Relaxed surfaces of LaCu3O4 (Pm-3n)

Miller indices refer to the conventional cell with roughly a = 5.8 Å. A slab's termination, or an adsorbate's site, needn't be the most stable one. Unless it was free, the lattice is the bulk crystal's, which may come from another functional.

A (110) slab (24 Cu, 8 La and 32 O atoms, net moment 2.9 μB), relaxed in r2SCAN:
64
Lattice="5.7468 0 0 0 8.1277 0 0 0 31.8955" pbc="T T F"
O 4.387 0.218 7.948
O 4.233 3.846 7.948
Cu 4.31 2.032 8.064
Cu 2.959 5.042 8.519
Cu 5.661 7.149 8.519
O 1.437 6.096 8.907
La 0.063 4.156 9.685
La 2.811 8.036 9.685
O 4.31 6.096 9.87
O 1.437 2.032 10.043
O 4.31 2.032 10.005
Cu 5.742 0.994 10.887
Cu 2.878 3.07 10.887
O 4.342 4.102 11.813
O 1.462 4.214 11.811
Cu 4.31 6.096 11.838
O 1.411 7.977 11.811
O 4.278 8.089 11.813
Cu 1.437 6.096 11.938
Cu 2.87 1.008 12.752
Cu 0.003 3.056 12.752
O 1.437 2.032 13.694
O 4.31 2.032 13.773
La 0.01 0.01 13.884
La 2.864 4.054 13.884
O 4.31 6.096 13.926
O 1.437 6.096 14.172
Cu 5.736 5.074 15.011
Cu 2.884 7.117 15.011
O 4.306 0.076 15.925
Cu 4.31 2.032 15.917
O 4.314 3.988 15.925
O 1.436 0.09 15.976
Cu 1.437 2.032 15.984
O 1.437 3.974 15.976
Cu 2.869 5.071 16.902
Cu 0.005 7.121 16.902
O 4.31 6.096 17.754
La 2.877 0.01 18.017
La 5.744 4.054 18.017
O 1.437 6.096 17.978
O 1.437 2.032 18.165
O 4.31 2.032 18.179
Cu 5.742 1.008 19.151
Cu 2.879 3.056 19.151
Cu 4.31 6.096 19.955
O 1.481 4.12 20.082
O 4.34 4.209 20.086
Cu 1.437 6.096 20.058
O 4.28 7.983 20.086
O 1.392 8.071 20.082
Cu 2.872 0.988 21.017
Cu 0.001 3.075 21.017
O 1.437 2.032 21.855
O 4.31 2.032 21.875
O 1.437 6.096 22.018
La 2.936 4.14 22.215
La 5.684 8.052 22.215
O 4.31 6.096 22.967
Cu 0.091 5.05 23.356
Cu 2.782 7.141 23.356
Cu 1.437 2.032 23.83
O 1.515 0.211 23.939
O 1.358 3.853 23.939

A (110) slab with H added as an adsorbate (48 Cu, 1 H, 16 La and 64 O atoms, net moment 6.4 μB), relaxed in r2SCAN with the first 70 atoms held:
129
Lattice="5.7468 8.1277 0 -5.7468 8.1277 0 0 0 31.8955" pbc="T T F"
O -1.513 3.846 6.698
O -1.36 8.346 6.698
O 4.387 8.346 6.698
O -1.513 11.973 6.698
Cu -1.437 2.032 6.814
Cu -1.437 10.16 6.814
Cu -2.787 5.042 7.269
Cu 2.959 5.042 7.269
Cu -0.086 7.149 7.269
Cu -0.086 15.277 7.269
O -4.31 6.096 7.657
O 1.437 6.096 7.657
La 0.063 4.156 8.435
La -2.936 8.036 8.435
La 2.811 8.036 8.435
La 0.063 12.283 8.435
O -1.437 6.096 8.62
O 4.31 6.096 8.62
O -1.437 2.032 8.755
O 1.437 2.032 8.793
O -1.437 10.16 8.755
O 1.437 10.16 8.793
Cu -0.005 0.994 9.637
Cu -0.005 9.122 9.637
Cu -2.869 11.197 9.637
Cu 2.878 11.197 9.637
O -1.405 4.102 10.563
O 1.462 4.214 10.561
Cu -1.437 6.096 10.588
Cu 4.31 6.096 10.588
O -4.336 7.977 10.561
O 1.411 7.977 10.561
O -1.469 8.089 10.563
O 4.278 8.089 10.563
O -1.405 12.23 10.563
O 1.462 12.342 10.561
Cu -4.31 6.096 10.688
Cu 1.437 6.096 10.688
Cu 0.003 3.056 11.502
Cu -2.876 9.136 11.502
Cu 2.87 9.136 11.502
Cu 0.003 11.183 11.502
O 1.437 2.032 12.444
O 1.437 10.16 12.444
O -1.437 2.032 12.523
O -1.437 10.16 12.523
La 2.864 4.054 12.634
La -5.737 8.137 12.634
La 0.01 8.137 12.634
La 2.864 12.182 12.634
O -1.437 6.096 12.676
O 4.31 6.096 12.676
O -4.31 6.096 12.922
O 1.437 6.096 12.922
Cu -0.011 5.074 13.761
Cu -2.863 7.117 13.761
Cu 2.884 7.117 13.761
Cu -0.011 13.202 13.761
Cu -1.437 2.032 14.667
Cu 1.437 2.032 14.734
O -1.433 3.988 14.675
O 1.437 3.974 14.726
O -4.31 8.218 14.726
O -1.44 8.204 14.675
O 1.436 8.218 14.726
O 4.306 8.204 14.675
Cu -1.437 10.16 14.667
Cu 1.437 10.16 14.734
O -1.433 12.116 14.675
O 1.437 12.102 14.726
Cu -2.877 5.071 15.648
Cu 0.009 7.114 15.647
Cu 2.868 5.067 15.655
Cu 0.003 15.254 15.656
O -1.433 6.094 16.498
O 4.309 6.097 16.509
O -4.307 6.096 16.722
O 1.439 6.088 16.738
La -0.016 4.051 16.77
La -2.849 8.142 16.758
La 2.87 8.137 16.777
O -4.297 10.169 16.84
La -0.005 12.181 16.775
O -1.427 10.161 16.936
O 1.438 10.163 16.95
O 4.302 10.156 16.93
Cu -0.004 1.03 17.854
Cu -0.001 9.136 17.926
Cu -2.868 11.163 17.894
Cu 2.87 11.191 17.925
Cu -1.438 6.094 18.707
Cu 4.277 6.077 18.706
O 1.47 4.041 18.82
O -1.425 4.202 18.841
Cu -4.273 6.137 18.757
Cu 1.394 6.055 18.78
O -1.454 7.986 18.84
O -4.368 8.126 18.763
O 1.401 8.063 18.849
O 1.458 12.274 18.846
O 4.268 7.959 18.869
O -1.424 12.33 18.857
Cu 0.006 3.015 19.771
Cu -2.884 9.132 19.764
Cu 2.863 9.121 19.787
Cu -0.027 11.21 19.79
O 4.311 10.149 20.631
O -1.46 10.161 20.644
O 1.427 10.18 20.619
O 1.26 5.979 20.688
O -4.148 6.27 20.669
O -4.321 10.082 20.699
La -0.073 16.139 20.877
La -2.869 4.196 20.955
La 2.895 4.167 20.99
La -0.017 8.031 20.971
O -1.429 6.107 21.764
O 4.316 6.127 21.831
Cu 0.097 5.08 22.136
Cu -2.954 7.108 22.168
Cu 2.923 7.262 22.322
Cu -0.049 13.111 22.317
Cu 1.433 10.186 22.595
Cu 1.361 2.105 22.739
O 1.54 8.364 22.721
O 1.335 12.012 22.717
O 1.359 3.911 22.761
O -4.242 8.335 22.972
H -4.403 8.051 23.876

A (110) slab (48 Cu, 16 La and 64 O atoms, net moment 6.7 μB), relaxed in r2SCAN with the first 70 atoms held:
128
Lattice="5.7468 8.1277 0 -5.7468 8.1277 0 0 0 31.8955" pbc="T T F"
O -1.513 3.846 6.698
O -1.36 8.346 6.698
O 4.387 8.346 6.698
O -1.513 11.973 6.698
Cu -1.437 2.032 6.814
Cu -1.437 10.16 6.814
Cu -2.787 5.042 7.269
Cu 2.959 5.042 7.269
Cu -0.086 7.149 7.269
Cu -0.086 15.277 7.269
O -4.31 6.096 7.657
O 1.437 6.096 7.657
La 0.063 4.156 8.435
La -2.936 8.036 8.435
La 2.811 8.036 8.435
La 0.063 12.283 8.435
O -1.437 6.096 8.62
O 4.31 6.096 8.62
O -1.437 2.032 8.755
O 1.437 2.032 8.793
O -1.437 10.16 8.755
O 1.437 10.16 8.793
Cu -0.005 0.994 9.637
Cu -0.005 9.122 9.637
Cu -2.869 11.197 9.637
Cu 2.878 11.197 9.637
O -1.405 4.102 10.563
O 1.462 4.214 10.561
Cu -1.437 6.096 10.588
Cu 4.31 6.096 10.588
O -4.336 7.977 10.561
O 1.411 7.977 10.561
O -1.469 8.089 10.563
O 4.278 8.089 10.563
O -1.405 12.23 10.563
O 1.462 12.342 10.561
Cu -4.31 6.096 10.688
Cu 1.437 6.096 10.688
Cu 0.003 3.056 11.502
Cu -2.876 9.136 11.502
Cu 2.87 9.136 11.502
Cu 0.003 11.183 11.502
O 1.437 2.032 12.444
O 1.437 10.16 12.444
O -1.437 2.032 12.523
O -1.437 10.16 12.523
La 2.864 4.054 12.634
La -5.737 8.137 12.634
La 0.01 8.137 12.634
La 2.864 12.182 12.634
O -1.437 6.096 12.676
O 4.31 6.096 12.676
O -4.31 6.096 12.922
O 1.437 6.096 12.922
Cu -0.011 5.074 13.761
Cu -2.863 7.117 13.761
Cu 2.884 7.117 13.761
Cu -0.011 13.202 13.761
Cu -1.437 2.032 14.667
Cu 1.437 2.032 14.734
O -1.433 3.988 14.675
O 1.437 3.974 14.726
O -4.31 8.218 14.726
O -1.44 8.204 14.675
O 1.436 8.218 14.726
O 4.306 8.204 14.675
Cu -1.437 10.16 14.667
Cu 1.437 10.16 14.734
O -1.433 12.116 14.675
O 1.437 12.102 14.726
Cu -2.878 5.072 15.65
Cu 2.868 5.07 15.655
Cu 0.005 7.119 15.651
Cu 0.004 15.25 15.655
O -1.437 6.096 16.511
O 4.31 6.096 16.515
O -4.306 6.093 16.721
O 1.433 6.098 16.723
La -0.016 4.049 16.764
La -2.858 8.143 16.764
La 2.874 8.141 16.775
La -0.002 12.179 16.775
O 1.437 2.033 16.865
O -1.431 10.16 16.94
O 1.437 10.16 16.941
O 4.304 10.159 16.939
Cu -0.005 1.018 17.887
Cu -0.001 9.138 17.928
Cu -2.869 11.177 17.889
Cu 2.874 11.183 17.927
Cu -1.439 6.096 18.719
Cu 4.305 6.096 18.695
O 1.475 4.083 18.789
O -1.416 4.201 18.849
Cu -4.262 6.122 18.765
Cu 1.389 6.07 18.768
O -4.352 8.109 18.786
O 1.403 8.064 18.846
O -1.409 12.342 18.85
O 1.468 12.256 18.845
O -1.46 7.991 18.85
O 4.276 7.977 18.85
Cu -0.009 3.056 19.762
Cu -2.866 9.132 19.763
Cu 2.884 9.114 19.787
Cu -0.013 11.205 19.787
O -1.429 2.025 20.633
O 1.435 2.03 20.605
O -1.447 10.165 20.632
O 1.436 10.16 20.622
O 1.254 5.983 20.679
O -4.127 6.21 20.675
La -2.86 4.169 20.985
La 2.914 4.198 20.972
La -0.015 8.025 20.986
La -0.04 16.118 20.969
O -1.439 6.096 21.767
O -1.436 14.222 21.846
Cu 0.093 5.047 22.102
Cu -2.97 7.146 22.108
Cu 2.928 7.239 22.337
Cu -0.051 13.081 22.336
Cu 1.431 2.032 22.567
Cu 1.439 10.159 22.603
O 1.35 3.847 22.701
O -4.232 8.344 22.705
O 1.545 8.341 22.724
O 1.329 11.977 22.727

A (110) slab with O2H added as an adsorbate (48 Cu, 1 H, 16 La and 66 O atoms, net moment 5.4 μB), relaxed in r2SCAN with the first 70 atoms held:
131
Lattice="5.7468 8.1277 0 -5.7468 8.1277 0 0 0 31.8955" pbc="T T F"
O -1.513 3.846 6.698
O -1.36 8.346 6.698
O 4.387 8.346 6.698
O -1.513 11.973 6.698
Cu -1.437 2.032 6.814
Cu -1.437 10.16 6.814
Cu -2.787 5.042 7.269
Cu 2.959 5.042 7.269
Cu -0.086 7.149 7.269
Cu -0.086 15.277 7.269
O -4.31 6.096 7.657
O 1.437 6.096 7.657
La 0.063 4.156 8.435
La -2.936 8.036 8.435
La 2.811 8.036 8.435
La 0.063 12.283 8.435
O -1.437 6.096 8.62
O 4.31 6.096 8.62
O -1.437 2.032 8.755
O 1.437 2.032 8.793
O -1.437 10.16 8.755
O 1.437 10.16 8.793
Cu -0.005 0.994 9.637
Cu -0.005 9.122 9.637
Cu -2.869 11.197 9.637
Cu 2.878 11.197 9.637
O -1.405 4.102 10.563
O 1.462 4.214 10.561
Cu -1.437 6.096 10.588
Cu 4.31 6.096 10.588
O -4.336 7.977 10.561
O 1.411 7.977 10.561
O -1.469 8.089 10.563
O 4.278 8.089 10.563
O -1.405 12.23 10.563
O 1.462 12.342 10.561
Cu -4.31 6.096 10.688
Cu 1.437 6.096 10.688
Cu 0.003 3.056 11.502
Cu -2.876 9.136 11.502
Cu 2.87 9.136 11.502
Cu 0.003 11.183 11.502
O 1.437 2.032 12.444
O 1.437 10.16 12.444
O -1.437 2.032 12.523
O -1.437 10.16 12.523
La 2.864 4.054 12.634
La -5.737 8.137 12.634
La 0.01 8.137 12.634
La 2.864 12.182 12.634
O -1.437 6.096 12.676
O 4.31 6.096 12.676
O -4.31 6.096 12.922
O 1.437 6.096 12.922
Cu -0.011 5.074 13.761
Cu -2.863 7.117 13.761
Cu 2.884 7.117 13.761
Cu -0.011 13.202 13.761
Cu -1.437 2.032 14.667
Cu 1.437 2.032 14.734
O -1.433 3.988 14.675
O 1.437 3.974 14.726
O -4.31 8.218 14.726
O -1.44 8.204 14.675
O 1.436 8.218 14.726
O 4.306 8.204 14.675
Cu -1.437 10.16 14.667
Cu 1.437 10.16 14.734
O -1.433 12.116 14.675
O 1.437 12.102 14.726
Cu -2.878 5.069 15.649
Cu 2.874 5.066 15.657
Cu 0.006 7.122 15.657
Cu 0.008 15.24 15.652
O -1.437 6.092 16.496
O -1.431 14.219 16.515
O 1.448 6.088 16.737
O 1.442 14.213 16.724
La 0 4.052 16.769
La -2.888 8.135 16.765
La 2.892 8.14 16.752
La 0.002 12.187 16.778
O -1.432 2.029 16.942
O -1.441 10.162 16.903
O 1.443 10.17 16.899
O 1.432 2.031 16.955
Cu -0.009 0.995 17.936
Cu -0.016 9.136 17.867
Cu -2.867 11.184 17.914
Cu 2.878 11.188 17.907
Cu -1.474 6.091 18.684
Cu -1.432 14.202 18.733
O 1.483 4.145 18.848
O -1.413 4.218 18.827
Cu 1.508 6.126 18.794
O -1.495 7.977 18.808
O 4.277 7.962 18.837
O -4.35 8.05 18.848
O 1.379 8.079 18.774
O -1.409 12.307 18.84
Cu -4.299 6.086 18.86
O 1.471 12.238 18.864
Cu 0.001 3.087 19.744
Cu 2.847 9.1 19.713
Cu -2.9 9.115 19.76
Cu -0.023 11.168 19.776
O 4.293 10.15 20.498
O 1.41 2.03 20.612
O -1.465 10.133 20.617
O 1.405 10.102 20.6
O 1.613 6.213 20.754
O -4.285 6.073 20.853
La -0.114 7.961 20.93
La -2.793 4.035 20.997
La 2.889 4.148 20.985
La 5.64 8.078 21.047
O -1.424 14.136 21.612
O -1.454 6.004 21.766
Cu -2.991 7.049 22.101
Cu 2.751 7.207 22.068
Cu 0.104 13.125 22.053
Cu -0.049 4.907 22.3
Cu -4.284 10.144 22.59
Cu 1.371 10.081 22.581
O 1.333 3.825 22.746
O -4.144 8.325 22.689
O 1.289 8.251 22.696
O 1.334 11.919 22.681
O 4.056 8.29 22.971
O 3.667 9.639 23.347
H 3.593 9.536 24.307

A (110) slab (48 Cu, 16 La and 64 O atoms, net moment 6.2 μB), relaxed in r2SCAN with the first 70 atoms held:
128
Lattice="5.7468 8.1277 0 -5.7468 8.1277 0 0 0 31.8955" pbc="T T F"
O -1.513 3.846 6.698
O -1.36 8.346 6.698
O 4.387 8.346 6.698
O -1.513 11.973 6.698
Cu -1.437 2.032 6.814
Cu -1.437 10.16 6.814
Cu -2.787 5.042 7.269
Cu 2.959 5.042 7.269
Cu -0.086 7.149 7.269
Cu -0.086 15.277 7.269
O -4.31 6.096 7.657
O 1.437 6.096 7.657
La 0.063 4.156 8.435
La -2.936 8.036 8.435
La 2.811 8.036 8.435
La 0.063 12.283 8.435
O -1.437 6.096 8.62
O 4.31 6.096 8.62
O -1.437 2.032 8.755
O 1.437 2.032 8.793
O -1.437 10.16 8.755
O 1.437 10.16 8.793
Cu -0.005 0.994 9.637
Cu -0.005 9.122 9.637
Cu -2.869 11.197 9.637
Cu 2.878 11.197 9.637
O -1.405 4.102 10.563
O 1.462 4.214 10.561
Cu -1.437 6.096 10.588
Cu 4.31 6.096 10.588
O -4.336 7.977 10.561
O 1.411 7.977 10.561
O -1.469 8.089 10.563
O 4.278 8.089 10.563
O -1.405 12.23 10.563
O 1.462 12.342 10.561
Cu -4.31 6.096 10.688
Cu 1.437 6.096 10.688
Cu 0.003 3.056 11.502
Cu -2.876 9.136 11.502
Cu 2.87 9.136 11.502
Cu 0.003 11.183 11.502
O 1.437 2.032 12.444
O 1.437 10.16 12.444
O -1.437 2.032 12.523
O -1.437 10.16 12.523
La 2.864 4.054 12.634
La -5.737 8.137 12.634
La 0.01 8.137 12.634
La 2.864 12.182 12.634
O -1.437 6.096 12.676
O 4.31 6.096 12.676
O -4.31 6.096 12.922
O 1.437 6.096 12.922
Cu -0.011 5.074 13.761
Cu -2.863 7.117 13.761
Cu 2.884 7.117 13.761
Cu -0.011 13.202 13.761
Cu -1.437 2.032 14.667
Cu 1.437 2.032 14.734
O -1.433 3.988 14.675
O 1.437 3.974 14.726
O -4.31 8.218 14.726
O -1.44 8.204 14.675
O 1.436 8.218 14.726
O 4.306 8.204 14.675
Cu -1.437 10.16 14.667
Cu 1.437 10.16 14.734
O -1.433 12.116 14.675
O 1.437 12.102 14.726
Cu 2.871 5.069 15.648
Cu 0.004 7.12 15.649
Cu -2.88 5.069 15.653
Cu 0.008 15.244 15.652
O -1.437 6.093 16.503
O 4.309 6.094 16.506
O 1.44 6.089 16.713
O 1.438 14.219 16.727
La -0.005 4.048 16.767
La -2.873 8.133 16.774
La 2.885 8.145 16.755
La -0.007 12.186 16.777
O -1.436 2.033 16.933
O -4.314 10.152 16.925
O -1.441 10.159 16.934
O 1.441 10.175 16.892
Cu -0.004 1.002 17.91
Cu -0.01 9.145 17.888
Cu -2.872 11.177 17.915
Cu 2.873 11.187 17.901
Cu -1.445 6.086 18.703
Cu 1.475 6.107 18.749
Cu -1.435 14.215 18.71
O 1.473 4.12 18.829
O -1.412 4.203 18.839
O -1.471 7.97 18.847
O 4.286 7.979 18.829
O 1.384 8.094 18.774
Cu 1.439 14.215 18.833
O -4.35 8.062 18.851
O 1.469 12.241 18.851
O -1.412 12.326 18.855
Cu 2.863 9.106 19.747
Cu -0.003 3.074 19.77
Cu -2.868 9.116 19.78
Cu -0.018 11.178 19.781
O 1.433 2.037 20.614
O -1.439 10.137 20.642
O 1.422 10.126 20.605
O 4.299 10.143 20.614
O 1.616 6.193 20.652
O -4.299 6.091 20.82
La -2.806 4.103 20.97
La 2.889 4.171 20.98
La -0.028 7.965 20.957
La 5.673 8.057 20.966
O -1.414 14.223 21.743
O -1.448 6.067 21.789
Cu -2.994 7.102 22.136
Cu 2.797 7.145 22.121
Cu 0.11 13.179 22.108
Cu -0.065 4.932 22.306
Cu 1.426 2.026 22.59
Cu 1.413 10.135 22.575
O 1.32 3.842 22.723
O -4.24 8.328 22.693
O 1.507 8.32 22.707
O 1.353 11.957 22.686

A (110) slab (12 Cu, 4 La and 16 O atoms), relaxed in RPBE:
32
Lattice="5.8532 0 0 0 8.2799 0 0 0 23.9199" pbc="T T F"
O 1.438 4.36 7.971
Cu 1.463 6.21 8.037
O 1.488 8.06 7.971
Cu 2.823 1.016 8.483
Cu 0.103 3.124 8.483
O 4.39 2.07 8.955
O 1.463 2.07 9.708
La 5.812 0.067 9.757
La 2.968 4.073 9.757
O 1.463 6.21 10.113
O 4.39 6.21 10.183
Cu 0.02 5.146 11.031
Cu 2.906 7.274 11.031
Cu 1.463 2.07 11.778
O 1.392 0.144 11.924
O 1.535 3.996 11.924
O 4.318 0.144 11.996
O 4.461 3.996 11.996
Cu 4.39 2.07 12.142
Cu 2.947 5.146 12.889
Cu 5.833 7.274 12.889
O 1.463 6.21 13.737
O 4.39 6.21 13.807
La 2.885 0.067 14.162
O 4.39 2.07 14.212
La 0.041 4.073 14.162
O 1.463 2.07 14.965
Cu 5.75 1.016 15.437
Cu 3.03 3.124 15.437
O 4.365 4.36 15.949
Cu 4.39 6.21 15.883
O 4.415 8.06 15.949

A (110) slab with O added as an adsorbate (12 Cu, 4 La and 17 O atoms), relaxed in RPBE with the first 19 atoms held:
33
Lattice="5.8532 0 0 0 8.2799 0 0 0 23.9199" pbc="T T F"
O 1.438 4.36 6.721
O 1.488 8.06 6.721
Cu 1.463 6.21 6.787
Cu 2.823 1.016 7.233
Cu 0.103 3.124 7.233
O 4.39 2.07 7.705
La 5.812 0.067 8.507
O 1.463 2.07 8.458
La 2.968 4.073 8.507
O 1.463 6.21 8.863
O 4.39 6.21 8.933
Cu 0.02 5.146 9.781
Cu 2.906 7.274 9.781
Cu 1.463 2.07 10.528
O 1.392 0.144 10.674
O 4.318 0.144 10.746
O 1.535 3.996 10.674
O 4.461 3.996 10.746
Cu 4.39 2.07 10.892
Cu 2.938 5.151 11.607
Cu 5.784 7.281 11.593
O 1.421 6.168 12.334
O 4.356 6.255 12.575
La 0.024 4.147 12.924
La 2.694 0.086 13.084
O 4.447 2.093 13.174
O 1.424 2.301 13.601
Cu 5.749 1.028 14.158
Cu 3.032 3.24 14.207
Cu 4.441 6.341 14.639
O 1.112 8.066 14.631
O 4.335 4.501 14.722
O 4.373 8.176 14.758

A (211) slab (36 Cu, 12 La and 48 O atoms), relaxed in r2SCAN:
96
Lattice="8.1277 0 0 0 9.9542 0 0 0 29.7095" pbc="T T F"
O 6.166 0.938 8.013
O 2.033 5.896 8.025
Cu 7.249 2.391 8.243
Cu 0.999 7.381 8.336
O 8.06 4.024 8.7
Cu 1.899 4.133 8.75
O 0.161 9.024 8.744
Cu 6.308 9.115 8.702
Cu 7.315 5.706 8.895
Cu 0.891 0.749 9.01
La 4.176 1.639 9.018
La 4.031 6.628 9.012
O 3.885 4.133 9.199
O 4.332 9.107 9.245
O 6.382 7.235 9.304
O 1.82 2.287 9.43
O 2.202 7.493 10.381
O 5.876 2.499 10.488
Cu 4.972 4.144 10.875
Cu 3.123 9.112 10.857
La 0.006 3.234 11.096
La 8.078 8.194 11.106
O 7.953 0.745 11.42
Cu 6.006 0.795 11.441
O 3.95 0.86 11.393
Cu 2.108 5.801 11.418
O 4.135 5.865 11.386
O 0.177 5.729 11.472
Cu 3.064 2.444 12
Cu 5.012 7.44 12.039
O 2.093 4.018 12.413
O 6.011 9.006 12.431
O 6.125 4.196 12.543
O 1.952 9.128 12.562
Cu 0.973 0.818 13.039
Cu 7.108 5.803 13.045
O 0.004 2.463 13.566
O 8.056 7.439 13.585
Cu 6.145 2.495 13.677
La 4.04 4.976 13.747
Cu 1.934 7.469 13.695
La 4.032 0.006 13.751
O 4.22 2.508 13.943
O 3.885 7.485 13.928
Cu 0.94 4.111 14.122
Cu 7.132 9.086 14.145
O 6.151 0.74 14.797
O 1.914 5.739 14.755
O 2.087 0.918 14.914
O 5.977 5.873 14.957
Cu 3.068 2.526 15.566
Cu 5.004 7.501 15.59
O 7.949 4.127 15.783
O 0.157 9.104 15.768
La 8.096 1.652 15.961
Cu 5.997 4.143 16.017
La 8.104 6.637 15.964
Cu 2.081 9.118 16.034
O 3.992 4.173 16.126
O 4.068 9.149 16.146
Cu 5.037 0.84 16.673
Cu 3.044 5.809 16.666
O 6.015 2.485 17.15
O 2.061 7.416 17.168
O 1.947 2.606 17.28
O 6.157 7.595 17.299
Cu 0.948 4.172 17.672
Cu 7.128 9.168 17.713
O 4.241 5.883 18.239
O 8.014 0.798 18.318
Cu 1.942 0.863 18.27
O 3.889 0.913 18.292
O 0.071 5.747 18.325
Cu 6.172 5.811 18.293
La 4.014 3.418 18.605
La 4.07 8.378 18.615
Cu 0.908 7.468 18.836
Cu 7.187 2.5 18.855
O 1.812 9.113 19.223
O 6.266 4.119 19.331
O 5.885 9.325 20.28
O 2.319 4.378 20.409
O 0.269 2.506 20.466
O 7.95 7.479 20.513
La 0.112 0.02 20.693
Cu 4.956 0.908 20.7
La 8.096 4.984 20.7
Cu 3.252 5.907 20.817
Cu 2.245 2.498 21.01
O 4.225 2.587 20.967
Cu 5.964 7.479 20.961
O 3.997 7.589 21.012
Cu 5.064 4.231 21.375
Cu 3.186 9.222 21.469
O 2.103 0.72 21.698
O 6.098 5.716 21.687

A (211) slab (36 Cu, 12 La and 48 O atoms, net moment 2.2 μB), relaxed in r2SCAN with the first 32 atoms held:
96
Lattice="8.1277 0 0 0 9.9542 0 0 0 29.1258" pbc="T T F"
Cu 3.04 2.482 12.512
Cu 5.088 7.459 12.512
O 6.096 4.142 13.098
O 2.032 4.153 13.09
O 2.032 9.119 13.098
O 6.096 9.13 13.09
Cu 1.024 0.836 13.676
Cu 7.104 5.813 13.676
La 4.064 0 14.267
O 4.07 2.488 14.267
Cu 6.096 2.488 14.267
O 8.121 2.488 14.267
La 4.064 4.977 14.267
O 0.007 7.465 14.267
Cu 2.032 7.465 14.267
O 4.057 7.465 14.267
Cu 1.024 4.14 14.859
Cu 7.104 9.118 14.859
O 2.032 0.824 15.444
O 6.096 0.834 15.437
O 2.032 5.811 15.437
O 6.096 5.801 15.444
Cu 3.04 2.495 16.022
Cu 5.088 7.472 16.022
La 0 1.658 16.613
O 4.07 4.147 16.613
Cu 6.096 4.147 16.613
O 8.121 4.147 16.613
La 0 6.636 16.613
O 0.007 9.124 16.613
Cu 2.032 9.124 16.613
O 4.057 9.124 16.613
O 6.048 0.525 8.532
O 2.039 5.531 8.539
O 1.859 0.815 8.709
O 6.348 5.841 8.695
Cu 7.358 1.742 8.756
Cu 0.735 6.768 8.761
Cu 6.328 3.976 9.022
Cu 1.86 8.923 9.08
O 8.093 3.348 9.267
O 0.034 8.397 9.288
La 4.09 1.483 9.428
La 4.052 6.424 9.421
O 4.454 3.945 9.48
Cu 1.823 3.964 9.455
O 3.776 8.903 9.508
Cu 6.214 8.913 9.474
Cu 1.004 0.958 10.317
Cu 7.144 5.935 10.335
O 2.152 2.633 10.806
O 5.996 7.55 10.809
O 5.934 2.386 11.048
O 2.191 7.368 11.003
Cu 5.058 4.043 11.387
Cu 3.104 9.011 11.4
O 4.097 5.692 11.842
La 0.053 8.282 11.848
O 4.01 0.732 11.852
O 8.117 0.803 11.924
La 8.081 3.29 11.856
O 0.02 5.777 11.948
Cu 6.042 0.763 11.971
Cu 2.092 5.744 11.96
Cu 3.103 5.808 17.139
Cu 5.029 0.828 17.165
O 6.052 2.473 17.752
O 2.026 2.57 17.814
O 2.067 7.429 17.755
O 6.116 7.557 17.801
Cu 1.077 4.225 18.34
Cu 7.047 9.205 18.339
O 4.237 5.818 18.683
O 3.933 0.832 18.768
O 8.108 0.846 18.939
Cu 1.993 0.864 18.895
O 0.012 5.801 18.942
Cu 6.152 5.839 18.893
La 4.099 3.38 19.135
La 4.023 8.285 19.133
Cu 7.156 2.447 19.51
Cu 0.972 7.407 19.515
O 1.8 9.105 19.943
O 6.313 4.131 19.98
O 6.088 9.454 20.144
O 2.033 4.485 20.16
Cu 4.925 0.874 20.639
Cu 3.141 5.854 20.748
Cu 2.002 2.244 21.212
O 3.805 2.186 21.216
La 8.119 4.859 21.209
O 4.302 7.17 21.231
Cu 6.108 7.216 21.23
La 0.001 9.827 21.189
O 0.154 2.369 21.262
O 7.959 7.346 21.263
